Relaxed point defects in Rb2Pt3S4 (Fmmm)

Each is one defect in a periodic cell, named by the atoms that it adds and removes. Nearby atoms may have rearranged, and its site needn't be the most stable one. Unless it was free, the lattice is the bulk crystal's, which may come from another functional.

One S vacancy (Pt24Rb16S31), relaxed in HSE06:
71
Lattice="-6.4271 10.8897 0 -6.4271 -10.8897 0 6.4271 0 13.3249" pbc="T T T"
Pt -1.622 -2.779 0.046
Pt -8.086 2.672 0.046
Pt -4.769 2.672 0.046
Pt -6.427 5.371 0.039
Pt -4.805 8.111 0.046
Pt -8.019 -2.86 0.072
Pt -4.836 -2.86 0.072
Pt -9.677 -0.032 0.055
Pt -3.177 -0.032 0.055
S -9.848 1.883 1.447
S -3.007 1.883 1.447
S -6.427 -3.949 1.477
S -9.625 -1.887 1.521
S -3.229 -1.887 1.521
S -6.427 3.538 1.508
S -6.427 7.215 1.493
Rb -3.271 -5.562 2.027
Rb -6.427 -0.091 2.046
Rb 0 0.106 2.011
Rb -3.156 5.328 2.027
Rb -9.654 0.071 4.578
Rb -3.2 0.071 4.578
Rb -6.427 5.509 4.585
Rb -6.427 -5.314 4.672
S -3.205 -7.204 5.196
S -3.206 -3.556 5.203
S -6.427 -1.788 5.194
S 0 -1.758 5.189
S -6.427 1.877 5.192
S 0 1.92 5.179
S -3.222 3.686 5.196
S -3.222 7.333 5.203
Pt 0 0.08 6.647
Pt -4.819 -8.094 6.657
Pt -1.603 -8.114 6.66
Pt -3.204 -5.381 6.672
Pt -8.039 -2.667 6.668
Pt -4.815 -2.667 6.668
Pt -1.604 -2.649 6.664
Pt 1.604 -2.649 6.664
Pt -6.427 0.049 6.658
Pt -4.824 2.775 6.66
Pt -1.608 2.795 6.657
Pt -3.223 5.509 6.672
S -3.209 -7.221 8.133
S -3.205 -3.548 8.139
S -6.427 -1.778 8.135
S 0 -1.738 8.126
S -6.427 1.872 8.125
S 0 1.903 8.122
S -3.219 3.669 8.133
S -3.222 7.341 8.139
Rb 0 -5.35 8.68
Rb -3.204 0.078 8.699
Rb 3.204 0.078 8.699
Rb 0 5.5 8.721
Rb -3.254 -5.472 11.273
Rb -6.427 -0.161 11.277
Rb 0 -0.074 11.313
Rb -3.173 5.418 11.273
S 0 -7.341 11.608
S 0 -3.696 11.908
S -3.155 -1.879 11.946
S 3.155 -1.879 11.946
S -3.203 1.75 11.88
S 3.203 1.75 11.88
S 0 3.506 11.932
S 0 7.216 11.905
Pt -1.479 -8.168 13.101
Pt 1.479 -8.168 13.101
Pt 0 -5.682 13.142
